Relaxed structures from a DFT study of an O vacancy holding one H in amorphous In-Ga-Sn-Zn oxide (In:Ga:Sn:Zn = 2:1:1:2)

They can include metastable forms and reference structures, such as a clean host or a free molecule. Learned potentials proposed many of the starting structures, and made any amorphous part.

A periodic cell (Ga10HIn20O84Sn10Zn20, charge +1), relaxed in r2SCAN:
145
Lattice="12.1197 0 0 0 12.1197 0 0 0 12.1197" pbc="T T T"
Ga 8.891 7.256 0.148
In 7.637 11.411 0.074
In 1.47 2.948 0.257
O 6.961 7.172 0.293
Zn 1.727 11.784 0.298
O 4.63 5.235 0.357
Zn 0.165 6.716 0.449
O 9.034 9.177 0.411
Zn 5.721 8.582 0.529
O 6.967 1.274 0.619
O 11.564 2.972 0.784
O 4.709 11.755 0.762
Zn 4.954 1.553 0.881
O 2.126 6.944 1.181
Zn 8.173 2.835 1.394
O 6.879 4.456 1.429
O 2.261 10.42 1.707
O 9.333 6.653 1.823
O 11.806 8.218 1.756
O 9.5 1.306 1.863
Ga 5.003 4.38 1.948
Zn 2.773 8.52 1.95
Ga 0.382 9.927 1.936
O 10.949 11.013 1.996
O 2.105 3.736 2.118
Ga 9.365 9.979 2.08
O 7.782 10.895 2.083
Ga 11.001 3.975 2.171
O 4.789 8.863 2.209
O 11.898 5.587 2.34
Zn 4.212 10.813 2.307
O 4.878 2.649 2.447
Zn 1.871 5.64 2.642
O 1.115 0.94 2.687
O 9.245 4.029 2.737
Zn 7.89 5.654 2.694
Zn 8.008 0.456 2.967
O 4.246 5.611 3.121
Sn 10.825 7.165 3.148
In 11.046 0.801 3.175
O 9.702 8.954 3.557
Sn 1.427 2.72 3.681
O 11.515 2.952 3.722
O 6.835 7.001 3.792
Sn 4.876 7.616 3.845
O 0.659 10.043 3.815
O 2.798 7.919 3.851
O 4.082 11.881 3.883
Zn 5.029 1.455 3.968
O 7.066 1.284 4.425
In 1.866 11.87 4.411
O 9.339 11.901 4.421
O 1.699 4.568 4.606
O 9.626 6.346 4.604
Zn 8.35 7.978 4.738
In 9.664 4.167 4.839
O 12.022 7.456 4.794
O 11.911 0.124 4.98
O 7.509 4.523 4.95
In 3.783 4.646 4.985
In 10.712 10.365 5.038
Sn 1.451 8.757 5.202
O 2.19 1.759 5.258
O 4.766 2.861 5.313
O 5.086 9.004 5.365
Zn 4.62 10.856 5.509
Zn 6.666 2.949 5.602
O 4.837 6.364 5.551
Ga 6.669 5.969 5.706
O 2.593 10.454 5.869
Sn 8.383 0.676 6.007
O 9.525 2.457 6.05
O 9.532 8.983 6.161
O 11.089 4.832 6.383
O 0.029 9.707 6.366
In 10.729 7.108 6.501
O 7.443 7.414 6.48
O 2.169 7.518 6.578
Zn 4.092 7.925 6.627
Zn 11.683 0.825 6.704
In 1.032 4.352 6.668
O 7.171 11.203 6.695
O 4.412 0.149 6.9
Zn 3.694 2.082 6.857
O 3.124 4.427 6.97
O 9.894 0.019 7.244
O 7.067 1.796 7.168
O 6.287 5.09 7.448
In 7.912 9.364 7.384
O 0.134 2.517 7.602
In 10.339 3.421 7.851
In 2.82 11.271 7.985
O 0.601 11.812 8.086
In 6.074 0.158 8.226
O 9.577 6.563 8.156
O 11.901 7.872 8.236
Ga 0.065 9.839 8.177
O 4.824 3.052 8.35
Sn 4.433 5.14 8.415
O 1.067 5.539 8.381
O 3.931 7.178 8.401
Ga 1.655 7.37 8.386
Zn 6.789 3.263 8.521
In 7.635 6.338 8.598
O 2.646 1.207 8.709
O 1.865 9.47 8.713
O 8.595 3.896 8.851
H 8.566 10.367 8.904
O 7.197 8.361 9.031
O 4.75 10.41 9.023
Sn 9.571 11.85 9.244
Sn 0.687 1.282 9.385
Zn 10.86 6.785 9.539
O 10.943 10.295 9.453
O 7.74 0.502 9.64
O 10.728 1.403 9.637
In 5.265 8.344 9.653
O 11.023 4.621 9.77
O 5.841 6.152 9.866
Ga 0.797 4.716 9.978
O 3.33 4.724 10.013
O 5.232 0.861 10.124
In 3.767 2.524 10.068
O 1.34 2.982 10.189
O 1.623 7.288 10.314
Ga 9.39 4.199 10.527
O 6.319 3.572 10.606
In 2.079 9.213 10.847
O 2.721 11.184 10.824
Zn 7.225 1.924 10.88
Sn 4.682 11.267 10.944
O 8.484 5.72 11.044
O 10.686 7.414 11.352
O 4.039 8.303 11.382
In 10.721 9.614 11.39
O 6.255 10.063 11.395
O 9.606 11.623 11.396
O 0.527 0.859 11.508
In 3.037 6.192 11.532
O 9.018 2.815 11.639
Sn 6.48 5.314 11.623
O 1.087 5.096 11.756
In 10.564 1.346 11.984
O 3.333 2.07 12.018
O 0.504 9.972 12.041

A periodic cell (Ga10HIn20O84Sn10Zn20, charge +1), relaxed in HSE06:
145
Lattice="12.1197 0 0 0 12.1197 0 0 0 12.1197" pbc="T T T"
In 7.653 11.42 0.091
In 1.475 2.949 0.248
Ga 8.909 7.251 0.154
O 4.659 5.257 0.342
O 6.981 7.178 0.28
Zn 1.717 11.736 0.273
Zn 0.172 6.719 0.446
O 9.067 9.172 0.414
Zn 5.721 8.574 0.523
O 6.972 1.262 0.609
O 11.581 2.957 0.795
O 4.634 11.782 0.751
Zn 4.949 1.568 0.857
O 2.138 6.922 1.166
Zn 8.19 2.839 1.386
O 6.893 4.471 1.413
O 2.243 10.383 1.698
O 9.345 6.675 1.838
O 11.833 8.203 1.784
O 9.52 1.303 1.88
Ga 5.025 4.398 1.933
Zn 2.772 8.488 1.968
Ga 0.383 9.916 1.952
O 10.962 11.005 2.011
O 2.083 3.699 2.131
Ga 9.384 9.968 2.077
O 7.809 10.889 2.083
Ga 11.016 3.958 2.181
O 4.783 8.853 2.211
Zn 4.18 10.815 2.297
O 4.905 2.666 2.424
O 11.892 5.58 2.351
Zn 1.859 5.603 2.607
O 1.107 0.925 2.731
O 9.262 4.035 2.741
Zn 7.897 5.665 2.68
Zn 8.039 0.435 2.992
O 4.251 5.609 3.115
In 11.056 0.792 3.191
Sn 10.835 7.161 3.16
O 9.719 8.955 3.561
Sn 1.416 2.703 3.699
O 11.519 2.938 3.728
O 6.825 7.009 3.79
Sn 4.872 7.623 3.845
O 0.667 10.043 3.831
Zn 5.028 1.461 3.938
O 2.801 7.928 3.877
O 4.067 11.882 3.883
O 7.07 1.275 4.429
In 1.853 11.87 4.441
O 9.343 11.9 4.456
O 1.7 4.537 4.62
O 9.633 6.351 4.608
Zn 8.351 7.979 4.731
In 9.653 4.179 4.834
O 12.011 7.468 4.809
O 11.899 0.115 4.996
O 7.509 4.535 4.952
In 3.775 4.652 4.974
In 10.71 10.356 5.038
Sn 1.441 8.763 5.213
O 2.186 1.751 5.266
O 4.76 2.873 5.285
O 5.071 9.005 5.354
O 4.836 6.361 5.53
Zn 4.59 10.857 5.507
Zn 6.665 2.947 5.575
Ga 6.665 5.981 5.688
O 2.575 10.46 5.888
Sn 8.378 0.694 6.02
O 9.501 2.481 6.039
O 9.522 8.986 6.163
O 11.096 4.835 6.37
O 0.015 9.706 6.374
In 10.715 7.111 6.503
O 7.427 7.427 6.472
O 2.152 7.539 6.594
Zn 4.077 7.911 6.609
Zn 11.677 0.811 6.727
In 1.036 4.346 6.675
O 7.179 11.225 6.713
Zn 3.721 2.071 6.829
O 4.403 0.136 6.928
O 3.127 4.456 6.957
O 7.051 1.803 7.16
O 9.872 0.062 7.272
O 6.283 5.102 7.445
In 7.914 9.394 7.376
O 0.116 2.523 7.611
In 10.339 3.442 7.821
In 2.814 11.27 8.012
O 9.549 6.542 8.141
O 0.595 11.814 8.106
In 6.077 0.172 8.232
O 11.878 7.864 8.237
Ga 0.055 9.841 8.183
O 4.812 3.06 8.339
Sn 4.433 5.141 8.401
O 1.065 5.527 8.381
O 3.959 7.168 8.383
Ga 1.623 7.363 8.385
Zn 6.793 3.284 8.51
In 7.602 6.394 8.555
O 2.625 1.189 8.74
O 1.845 9.473 8.72
O 8.625 3.843 8.849
H 8.566 10.374 8.916
O 7.165 8.399 9
O 4.743 10.406 9.043
Sn 9.563 11.858 9.257
Sn 0.678 1.278 9.4
O 10.922 10.293 9.448
Zn 10.828 6.766 9.534
O 7.74 0.51 9.635
In 5.245 8.344 9.635
O 10.745 1.37 9.673
O 11.016 4.636 9.772
O 5.869 6.166 9.855
In 3.752 2.521 10.04
Ga 0.779 4.709 9.978
O 3.355 4.724 10.001
O 5.221 0.859 10.114
O 1.324 2.981 10.185
O 1.646 7.28 10.301
Ga 9.383 4.189 10.517
O 6.374 3.594 10.587
In 2.087 9.195 10.84
O 2.734 11.15 10.819
Zn 7.249 1.932 10.886
Sn 4.686 11.276 10.946
O 8.506 5.707 11.072
O 10.691 7.418 11.348
O 4.047 8.292 11.367
In 10.725 9.611 11.375
O 6.251 10.102 11.436
O 9.603 11.627 11.404
O 0.544 0.858 11.518
In 3.046 6.175 11.518
O 9.047 2.809 11.647
Sn 6.502 5.329 11.605
O 1.097 5.09 11.747
In 10.579 1.341 11.991
O 3.351 2.146 11.995
O 0.503 9.939 12.029

A periodic cell (Ga10In20O85Sn10Zn20), relaxed in r2SCAN:
145
Lattice="12.1197 0 0 0 12.1197 0 0 0 12.1197" pbc="T T T"
In 7.656 11.16 0.136
Zn 2.21 0.034 0.24
In 1.425 3.016 0.225
O 6.923 7.145 0.221
Ga 8.84 7.235 0.181
O 9.02 9.217 0.424
O 4.625 5.385 0.474
Zn 0.169 6.782 0.475
Zn 5.595 8.421 0.609
O 7.019 1.043 0.741
O 11.517 3.051 0.693
O 4.504 11.785 0.682
Zn 5.046 1.584 0.802
O 2.117 6.968 1.176
Zn 8.261 2.903 1.444
O 2.271 10.375 1.422
O 6.86 4.448 1.587
O 11.789 8.279 1.755
Ga 0.415 10.012 1.787
O 9.585 1.345 1.851
O 9.264 6.783 1.914
Ga 4.96 4.376 1.992
Zn 2.709 8.54 2.004
O 10.981 11.059 1.965
O 2.049 3.797 2.088
Ga 9.447 9.971 2.121
Ga 11.074 4.005 2.152
O 7.822 10.808 2.171
O 11.906 5.646 2.35
O 4.729 8.875 2.258
Zn 4.15 10.833 2.284
O 4.755 2.625 2.394
Zn 7.976 0.508 2.749
O 1.168 0.95 2.714
O 9.321 4.091 2.713
Zn 1.923 5.707 2.702
Zn 7.881 5.677 2.797
In 11.097 0.792 3.186
O 4.215 5.591 3.181
Sn 10.84 7.223 3.167
O 9.763 9.018 3.649
Sn 1.477 2.738 3.669
O 11.559 2.96 3.691
O 0.883 10.099 3.712
O 6.801 7.096 3.832
Zn 5.041 1.443 3.909
Sn 4.824 7.635 3.898
O 2.75 7.847 3.873
O 4.112 11.851 3.903
O 7.091 1.37 4.219
O 9.36 11.959 4.333
In 1.889 11.903 4.496
O 1.754 4.57 4.635
O 9.642 6.404 4.63
In 9.721 4.197 4.798
O 7.518 4.625 4.783
O 12.07 7.508 4.787
Zn 8.342 8.037 4.789
O 11.904 0.129 5.033
In 3.813 4.618 5.057
Sn 1.481 8.828 5.212
In 10.605 10.449 5.177
O 2.181 1.799 5.284
O 4.792 2.826 5.291
Zn 6.713 3.027 5.428
O 5.007 9.006 5.402
O 4.8 6.374 5.577
Zn 4.77 10.908 5.576
Ga 6.647 6.008 5.666
Sn 8.294 0.658 5.849
O 2.606 10.493 5.948
O 9.424 2.59 6.101
O 11.227 4.851 6.237
O 9.493 8.994 6.265
O 0.001 9.718 6.356
O 7.062 11.112 6.352
In 10.775 7.138 6.457
O 7.426 7.416 6.517
Zn 11.593 0.928 6.727
In 1.105 4.249 6.697
O 2.172 7.603 6.664
Zn 4.113 7.933 6.728
O 6.919 1.702 6.888
O 4.446 0.124 7.035
Zn 3.872 2.076 6.962
O 9.797 0.031 7.15
O 3.202 4.256 7.063
O 6.318 4.994 7.297
In 7.844 9.386 7.473
O 0.041 2.579 7.65
In 10.299 3.75 7.817
O 9.672 6.205 7.983
In 2.814 11.27 8.07
O 0.557 11.869 8.104
Ga 12.081 9.945 8.174
In 6.232 12.118 8.223
O 1.029 5.557 8.347
O 11.771 7.914 8.266
Zn 7.02 2.923 8.398
O 4.167 7.084 8.43
Ga 1.508 7.436 8.399
O 5.05 3.01 8.497
Sn 4.562 5.05 8.46
In 7.686 6.162 8.485
O 1.721 9.508 8.749
O 2.675 1.251 8.784
O 8.504 4.019 8.947
O 4.781 10.212 9.017
O 7.795 10.839 8.991
O 7.393 8.134 9.125
O 10.608 10.309 9.241
Sn 9.406 12.05 9.188
O 7.874 1.288 9.322
Sn 0.69 1.317 9.425
Zn 10.735 6.752 9.505
O 10.755 1.397 9.712
In 5.437 8.221 9.728
O 10.99 4.622 9.805
O 6.005 5.845 9.866
O 3.388 4.674 10.049
Ga 0.779 4.76 9.961
O 5.375 0.693 10.141
In 3.933 2.483 10.184
O 1.299 3.039 10.2
O 1.632 7.309 10.283
Ga 9.409 4.114 10.618
O 2.748 11.182 10.675
In 2.031 9.248 10.896
Sn 4.711 11.119 10.893
Zn 7.192 1.841 11.024
In 10.58 9.622 11.204
O 5.9 3.255 11.297
O 8.5 5.517 11.348
O 10.544 7.417 11.292
O 9.467 11.667 11.3
O 4.044 8.236 11.352
O 0.573 0.848 11.538
In 3.032 6.203 11.513
O 6.195 9.916 11.504
O 8.97 2.731 11.69
O 1.057 5.166 11.733
Sn 6.464 5.186 11.733
O 0.339 9.896 11.903
In 10.593 1.285 11.997
O 3.195 1.894 12.047

A periodic cell (Ga10In20O85Sn10Zn20), relaxed in HSE06:
145
Lattice="12.1197 0 0 0 12.1197 0 0 0 12.1197" pbc="T T T"
In 7.678 11.167 0.143
Zn 2.227 0.047 0.23
In 1.427 3.033 0.217
O 6.939 7.144 0.225
Ga 8.85 7.236 0.186
O 9.039 9.223 0.422
O 4.634 5.386 0.464
Zn 0.179 6.785 0.487
Zn 5.601 8.421 0.594
O 7.023 1.026 0.723
O 11.536 3.039 0.718
O 4.447 11.813 0.676
Zn 5.051 1.592 0.791
O 2.13 6.949 1.161
Zn 8.291 2.928 1.437
O 2.264 10.345 1.429
O 6.87 4.465 1.576
O 11.813 8.265 1.786
Ga 0.418 10.003 1.795
O 9.597 1.346 1.851
O 9.283 6.79 1.916
Ga 4.978 4.387 1.987
Zn 2.705 8.515 2.017
O 10.989 11.045 1.984
O 2.026 3.764 2.104
Ga 9.459 9.961 2.121
Ga 11.092 3.996 2.175
O 7.845 10.808 2.167
O 4.726 8.856 2.256
Zn 4.137 10.82 2.271
O 4.784 2.635 2.379
O 11.91 5.642 2.369
O 1.147 0.941 2.723
O 9.34 4.095 2.729
Zn 1.941 5.674 2.671
Zn 7.997 0.5 2.763
Zn 7.89 5.688 2.79
In 11.097 0.784 3.187
O 4.193 5.575 3.176
Sn 10.85 7.217 3.18
O 9.768 9.01 3.648
Sn 1.46 2.715 3.682
O 11.559 2.947 3.707
O 0.893 10.089 3.722
O 6.781 7.091 3.819
Zn 5.031 1.445 3.897
Sn 4.816 7.637 3.897
O 2.752 7.856 3.893
O 4.103 11.845 3.891
O 7.094 1.351 4.229
O 9.366 11.956 4.355
In 1.878 11.891 4.487
O 9.649 6.402 4.629
O 1.744 4.527 4.665
In 9.707 4.211 4.814
O 7.518 4.629 4.792
O 12.049 7.523 4.813
Zn 8.337 8.035 4.778
O 11.899 0.117 5.025
In 3.798 4.612 5.058
Sn 1.47 8.832 5.221
In 10.606 10.437 5.166
O 2.204 1.764 5.251
O 4.8 2.839 5.277
Zn 6.727 3.01 5.408
O 4.993 8.998 5.395
O 4.793 6.362 5.55
Zn 4.704 10.895 5.57
Ga 6.639 6.011 5.656
Sn 8.296 0.649 5.861
O 2.592 10.501 5.955
O 9.399 2.596 6.09
O 11.19 4.852 6.285
O 9.492 9.007 6.263
O 12.118 9.739 6.358
O 7.088 11.117 6.376
In 10.747 7.146 6.471
O 7.416 7.429 6.484
Zn 11.619 0.888 6.738
In 1.092 4.265 6.712
O 2.158 7.623 6.67
Zn 4.097 7.904 6.706
O 6.922 1.691 6.89
Zn 3.917 2.074 6.949
O 4.447 0.111 7.055
O 3.2 4.264 7.062
O 9.794 0.062 7.17
O 6.302 5.017 7.297
In 7.851 9.394 7.468
O 0.052 2.572 7.635
In 10.302 3.669 7.811
O 9.622 6.307 8.01
In 2.811 11.28 8.086
O 0.565 11.874 8.122
Ga 12.084 9.946 8.176
In 6.244 12.108 8.227
O 11.779 7.92 8.261
Zn 7.027 2.916 8.395
O 1.042 5.56 8.355
O 4.163 7.063 8.415
Ga 1.502 7.439 8.401
O 5.051 3.013 8.49
Sn 4.56 5.043 8.458
In 7.654 6.187 8.466
O 2.668 1.238 8.826
O 1.72 9.524 8.756
O 8.524 4.017 8.91
O 4.771 10.223 9.04
O 7.814 10.842 8.989
O 7.314 8.152 9.078
Sn 9.409 12.053 9.193
O 7.88 1.284 9.329
O 10.623 10.323 9.256
Sn 0.693 1.312 9.441
Zn 10.72 6.774 9.505
O 10.761 1.395 9.703
In 5.386 8.23 9.696
O 10.975 4.634 9.775
O 6.008 5.838 9.858
O 3.406 4.661 10.049
Ga 0.748 4.758 9.957
O 5.374 0.692 10.132
In 3.948 2.482 10.176
O 1.26 3.042 10.202
O 1.659 7.319 10.277
Ga 9.396 4.131 10.588
O 2.759 11.163 10.691
In 2.031 9.249 10.895
Sn 4.715 11.136 10.901
Zn 7.215 1.852 11.034
In 10.587 9.63 11.205
O 5.928 3.272 11.284
O 8.496 5.521 11.339
O 10.54 7.43 11.295
O 4.054 8.227 11.34
O 9.477 11.681 11.303
O 0.568 0.839 11.527
In 3.039 6.195 11.497
O 6.187 9.963 11.543
O 8.998 2.752 11.684
O 1.057 5.17 11.719
Sn 6.468 5.199 11.723
O 0.338 9.858 11.911
In 10.601 1.302 11.99
O 3.19 1.931 12.027

A periodic cell (Ga10HIn20O84Sn10Zn20, net moment 1 μB), relaxed in r2SCAN:
145
Lattice="12.1197 0 0 0 12.1197 0 0 0 12.1197" pbc="T T T"
O 3.104 1.743 0.012
Ga 9.012 7.173 0.239
Zn 2.011 12.075 0.225
In 1.417 2.974 0.296
In 7.483 11.501 0.294
O 4.7 5.604 0.465
Zn 0.24 6.829 0.46
Zn 5.632 8.483 0.483
O 9.125 9.125 0.508
O 11.509 3.002 0.736
O 5.041 11.674 0.667
Zn 5.035 1.593 0.763
O 7.059 1.339 0.852
O 2.201 7.02 1.146
Zn 8.214 2.903 1.386
O 6.838 4.565 1.54
O 2.321 10.559 1.583
O 11.905 8.248 1.835
O 9.579 1.315 1.869
Zn 2.883 8.634 1.856
Ga 0.464 9.998 1.892
Ga 4.97 4.471 1.98
O 9.305 6.741 1.985
O 11.002 11.043 1.97
O 2.052 3.788 2.138
Ga 9.451 9.989 2.134
Ga 11.048 4.001 2.163
Zn 4.272 10.9 2.21
O 7.845 10.856 2.205
O 4.766 2.702 2.322
O 4.892 8.907 2.255
O 11.944 5.612 2.353
Zn 1.966 5.706 2.587
O 1.1 1.011 2.709
O 9.293 4.023 2.705
Zn 7.938 5.59 2.8
Zn 8.019 0.54 2.895
In 11.076 0.776 3.197
O 4.135 5.638 3.177
Sn 10.936 7.195 3.212
O 9.812 8.988 3.629
Sn 1.419 2.767 3.724
Zn 4.951 1.506 3.85
O 11.505 2.994 3.754
O 6.775 7.041 3.77
O 2.863 8.095 3.846
O 0.821 10.076 3.773
Sn 4.857 7.735 3.937
O 4.089 11.876 3.85
O 7.009 1.296 4.313
In 1.874 11.878 4.401
O 9.312 11.959 4.399
O 9.721 6.325 4.635
Zn 8.418 7.894 4.611
O 7.53 4.513 4.707
O 1.641 4.58 4.71
In 9.742 4.151 4.854
O 12.08 7.449 4.889
O 11.888 0.071 5.006
In 3.702 4.734 5.086
O 4.706 2.934 5.183
Sn 1.475 8.816 5.247
In 10.531 10.431 5.248
O 2.152 1.748 5.262
Zn 6.615 2.968 5.376
Ga 6.588 5.859 5.531
O 4.792 6.453 5.575
O 5.267 9.069 5.629
Zn 4.583 10.939 5.559
O 2.591 10.506 5.919
Sn 8.311 0.69 5.952
O 9.476 2.467 6.08
O 9.279 9.018 6.188
O 7.565 7.142 6.317
O 12.055 9.657 6.396
O 11.026 4.823 6.512
In 10.672 7.171 6.576
O 2.286 7.627 6.617
O 7.067 11.272 6.637
Zn 11.706 0.777 6.734
Zn 3.651 2.148 6.816
In 0.985 4.297 6.754
O 4.334 0.299 6.853
O 6.95 1.813 6.943
In 7.249 9.23 6.853
Zn 4.243 7.897 6.973
O 3.12 4.172 7.058
O 6.206 4.915 7.205
O 9.839 12.061 7.171
O 0.125 2.477 7.61
In 10.302 3.301 7.916
In 2.844 11.326 8.072
O 0.606 11.796 8.11
In 5.971 0.234 8.225
Ga 0.074 9.806 8.217
Zn 6.898 3.182 8.287
In 7.528 6.241 8.324
O 9.481 6.75 8.275
O 11.954 7.817 8.287
Ga 1.788 7.311 8.433
O 4.989 2.935 8.517
Sn 4.455 4.955 8.517
O 1.116 5.492 8.45
O 3.787 6.846 8.519
O 6.621 8.215 8.538
O 1.859 9.468 8.728
O 2.628 1.282 8.789
O 4.777 10.616 8.842
O 8.534 3.955 8.881
H 8.317 10.397 9.066
Sn 9.456 11.869 9.198
O 7.764 0.855 9.337
Sn 0.665 1.241 9.438
O 10.844 10.297 9.399
O 10.669 1.41 9.534
Zn 10.847 6.803 9.58
O 6.105 5.59 9.732
O 10.96 4.63 9.753
Ga 0.71 4.681 10.019
In 3.879 2.35 10.227
O 3.386 4.495 10.169
In 7.683 8.762 10.194
O 5.324 0.71 10.324
O 1.172 2.956 10.292
O 1.73 7.329 10.38
Ga 9.39 4.138 10.571
O 2.719 11.302 10.676
Zn 7.128 1.879 10.884
In 2.068 9.309 10.861
Sn 4.69 10.926 10.865
O 5.878 3.271 11.338
O 6.529 10.071 11.304
O 10.737 7.363 11.417
In 10.683 9.663 11.369
O 9.425 11.64 11.35
O 0.399 0.721 11.471
O 8.555 5.47 11.474
In 3.009 6.11 11.488
O 8.95 2.696 11.582
O 4.038 9.025 11.603
Sn 6.482 5.213 11.661
O 1.068 5.121 11.776
In 10.524 1.278 12.004
O 7.023 7.324 11.995
O 0.458 9.895 12.031

A periodic cell (Ga10HIn20O84Sn10Zn20, net moment 1 μB), relaxed in HSE06:
145
Lattice="12.1197 0 0 0 12.1197 0 0 0 12.1197" pbc="T T T"
Ga 9.016 7.174 0.235
Zn 2.022 12.085 0.209
In 1.416 2.989 0.289
In 7.532 11.508 0.293
O 4.702 5.598 0.441
Zn 0.241 6.846 0.456
Zn 5.626 8.492 0.488
O 9.153 9.126 0.501
Zn 5.044 1.595 0.732
O 5.009 11.691 0.673
O 7.078 1.328 0.825
O 11.526 2.988 0.758
O 2.207 7.009 1.133
Zn 8.22 2.905 1.375
O 6.842 4.585 1.526
O 2.314 10.534 1.56
O 9.596 1.302 1.881
O 11.921 8.239 1.86
Zn 2.873 8.61 1.894
Ga 0.472 9.993 1.891
Ga 4.982 4.476 1.964
O 9.314 6.747 1.981
O 11.017 11.03 1.986
O 2.028 3.761 2.149
Ga 9.472 9.974 2.131
Ga 11.056 3.992 2.176
Zn 4.243 10.898 2.208
O 7.872 10.851 2.192
O 4.789 2.705 2.292
O 4.881 8.898 2.267
O 11.938 5.608 2.368
Zn 1.971 5.681 2.56
O 1.09 1.001 2.742
O 9.301 4.021 2.71
Zn 7.945 5.591 2.795
Zn 8.043 0.518 2.915
In 11.083 0.759 3.204
O 4.122 5.617 3.163
Sn 10.938 7.192 3.217
O 9.818 8.982 3.631
Sn 1.399 2.756 3.735
Zn 4.951 1.51 3.823
O 11.499 2.984 3.762
O 6.763 7.043 3.77
O 0.862 10.077 3.771
Sn 4.862 7.747 3.949
O 2.874 8.094 3.876
O 4.076 11.88 3.853
O 7.017 1.286 4.319
In 1.864 11.881 4.425
O 9.308 11.952 4.43
O 9.727 6.321 4.634
Zn 8.421 7.885 4.613
O 1.64 4.548 4.73
O 7.533 4.522 4.715
In 9.74 4.15 4.85
O 12.068 7.47 4.893
O 11.874 0.059 5.014
In 3.694 4.727 5.07
O 4.715 2.944 5.16
O 2.152 1.746 5.257
Sn 1.467 8.83 5.254
In 10.513 10.422 5.26
Zn 6.626 2.958 5.358
Ga 6.583 5.863 5.526
O 4.785 6.44 5.55
O 5.261 9.071 5.621
Zn 4.554 10.946 5.566
O 2.576 10.516 5.937
Sn 8.306 0.694 5.968
O 9.453 2.481 6.078
O 9.269 9.011 6.184
O 7.524 7.169 6.311
O 12.047 9.67 6.396
O 11.04 4.813 6.493
In 10.68 7.159 6.569
O 2.265 7.652 6.626
O 7.072 11.276 6.655
Zn 11.696 0.76 6.751
Zn 3.676 2.153 6.789
In 0.993 4.278 6.765
O 4.328 0.297 6.884
O 6.946 1.808 6.949
Zn 4.219 7.884 6.944
In 7.252 9.246 6.85
O 3.129 4.173 7.046
O 6.207 4.935 7.209
O 9.821 12.076 7.189
O 0.103 2.481 7.615
In 10.298 3.325 7.894
In 2.842 11.338 8.108
O 0.602 11.803 8.128
In 5.974 0.231 8.239
O 9.47 6.696 8.229
Ga 0.074 9.805 8.218
Zn 6.891 3.21 8.258
In 7.502 6.286 8.315
O 11.945 7.811 8.279
O 1.117 5.483 8.447
Ga 1.782 7.304 8.434
O 4.982 2.949 8.513
Sn 4.452 4.952 8.513
O 3.786 6.825 8.488
O 6.652 8.254 8.546
O 1.849 9.48 8.742
O 2.602 1.279 8.82
O 8.547 3.91 8.885
O 4.778 10.642 8.868
H 8.335 10.398 9.086
Sn 9.462 11.872 9.21
O 7.757 0.818 9.358
O 10.836 10.291 9.394
Sn 0.648 1.239 9.45
O 10.671 1.39 9.545
Zn 10.81 6.805 9.561
O 6.105 5.606 9.722
O 10.949 4.645 9.75
Ga 0.689 4.679 10.013
In 3.87 2.348 10.209
O 3.389 4.485 10.161
In 7.672 8.791 10.218
O 5.311 0.731 10.331
O 1.129 2.957 10.299
O 1.771 7.332 10.371
Ga 9.382 4.141 10.562
O 2.728 11.295 10.678
Zn 7.147 1.888 10.882
In 2.091 9.308 10.866
Sn 4.696 10.948 10.883
O 5.915 3.296 11.321
O 6.539 10.11 11.32
O 10.732 7.364 11.405
In 10.696 9.658 11.354
O 9.448 11.644 11.358
O 0.391 0.708 11.467
O 8.546 5.478 11.458
In 3.004 6.088 11.48
O 8.982 2.705 11.592
Sn 6.485 5.227 11.647
O 4.061 9.051 11.585
O 1.067 5.124 11.765
In 10.535 1.282 12.011
O 7.028 7.336 11.994
O 0.46 9.843 12.023
O 3.091 1.77 12.112
